Relaxed surfaces of GeInTeGa (Pmma)

Miller indices refer to the conventional cell with roughly a = 4.3 Å, b = 4.4 Å, c = 12.5 Å. A slab's termination, or an adsorbate's site, needn't be the most stable one. Unless it was free, the lattice is the bulk crystal's, which may come from another functional.

A (001) slab (4 Ga, 4 Ge, 4 In and 4 Te atoms), relaxed in r2SCAN+rVV10:
16
Lattice="4.4546 0 0 0 8.6982 0 0 0 25.5126" pbc="T T F"
Ga 4.438 0.652 6.937
Ga 4.438 6.895 8.038
Te 2.21 5.304 8.713
Te 2.21 0.927 8.828
In 2.21 3.123 10.706
In 2.21 7.469 10.748
Ge 4.438 3.138 12.076
Ge 4.438 7.42 12.097
Ge 4.438 0.931 13.384
Ge 4.438 5.277 13.463
In 2.21 0.973 14.745
In 2.21 5.262 14.822
Te 2.21 3.086 16.717
Te 2.21 7.486 16.758
Ga 4.438 0.356 17.473
Ga 4.438 2.791 18.607

A (111) slab (8 Ga, 8 Ge, 8 In and 8 Te atoms), relaxed in r2SCAN+rVV10:
32
Lattice="6.2256 0 0 3.0382 12.5623 0 0 0 25.8998" pbc="T T F"
Ge 8.551 11.143 7.643
In 4.51 9.512 8.006
Te 3.68 6.316 8.199
Ga 1.639 4.426 8.357
Te 2.742 2.011 8.546
Ge 6.968 9.747 9.082
Ga 5.573 4.7 9.307
In 3.873 12.431 9.496
In 2.314 8.006 10.251
Ga 4.166 3.119 10.545
Ge 5.542 10.838 10.884
Te 7.124 5.768 11.364
Te 5.763 1.252 11.669
Ge 4.044 9.097 11.963
Ga 2.622 3.841 12.307
In 7.302 11.546 12.676
In 5.597 7.412 13.224
Ga 1.013 2.554 13.593
Ge 2.629 9.861 13.937
Te 4.097 5.144 14.231
Te 2.736 0.627 14.536
Ge 7.356 8.119 15.016
Ga 5.695 3.276 15.354
In 4.359 10.952 15.649
In 2.8 6.527 16.404
Ga 4.287 1.695 16.592
Ge 5.931 9.21 16.817
Te 7.118 4.385 17.354
Ga 1.996 1.97 17.543
Te 6.181 0.079 17.701
In 8.388 9.446 17.894
Ge 4.347 7.815 18.256

A (012) slab (6 Ga, 6 Ge, 6 In and 6 Te atoms), relaxed in r2SCAN+rVV10:
24
Lattice="4.3491 0 0 0 15.0832 0 0 0 22.7209" pbc="T T F"
In 1.087 14.541 6.428
Te 1.087 7.279 7.153
Ge 3.262 3.28 7.727
Ge 1.087 1.966 7.852
Ga 3.262 10.822 8.069
Ga 1.087 9.714 8.182
In 3.262 5.867 8.357
Te 3.262 13.435 8.356
In 1.087 2.371 10.508
Te 1.087 9.725 10.94
Ge 3.262 5.813 10.992
Ga 3.262 13.251 11.048
Ge 1.087 4.712 11.729
Ga 1.087 12.357 11.673
Te 3.262 0.8 11.781
In 3.262 8.154 12.213
In 1.087 4.658 14.364
Te 1.087 12.173 14.365
Ga 3.262 0.811 14.539
Ga 1.087 14.785 14.652
Ge 3.262 8.558 14.869
Ge 1.087 7.245 14.994
Te 3.262 3.246 15.568
In 3.262 11.067 16.293

A (110) slab (8 Ga, 8 Ge, 8 In and 8 Te atoms), relaxed in r2SCAN+rVV10:
32
Lattice="6.2256 0 0 0 12.1708 0 0 0 25.2317" pbc="T T F"
Ge 3.861 11.619 7.07
Te 0.455 7.855 7.159
In 6.08 0.943 7.66
Ga 4.648 6.251 7.831
Ga 2.332 6.63 8.649
Ge 2.27 0.539 8.73
Te 5.646 3.871 8.68
In 5.368 10.066 8.708
In 3.833 2.041 10.209
Ga 1.004 5.424 10.29
Ge 0.869 11.305 10.332
Te 3.904 8.221 10.391
Ge 5.526 0.592 11.698
Ga 5.602 6.53 11.759
Te 2.556 3.961 11.923
In 2.545 10.23 12.02
In 0.94 1.941 13.212
Te 0.929 8.21 13.309
Ga 4.109 5.641 13.473
Ge 4.185 11.578 13.534
Te 5.807 3.95 14.841
Ge 2.616 0.866 14.9
Ga 2.482 6.747 14.941
In 5.878 10.129 15.022
In 4.343 2.105 16.523
Ge 1.216 11.631 16.502
Ga 1.154 5.541 16.582
Te 4.065 8.3 16.551
Ga 5.063 5.92 17.401
In 3.631 11.227 17.572
Te 3.031 4.316 18.073
Ge 5.85 0.552 18.162
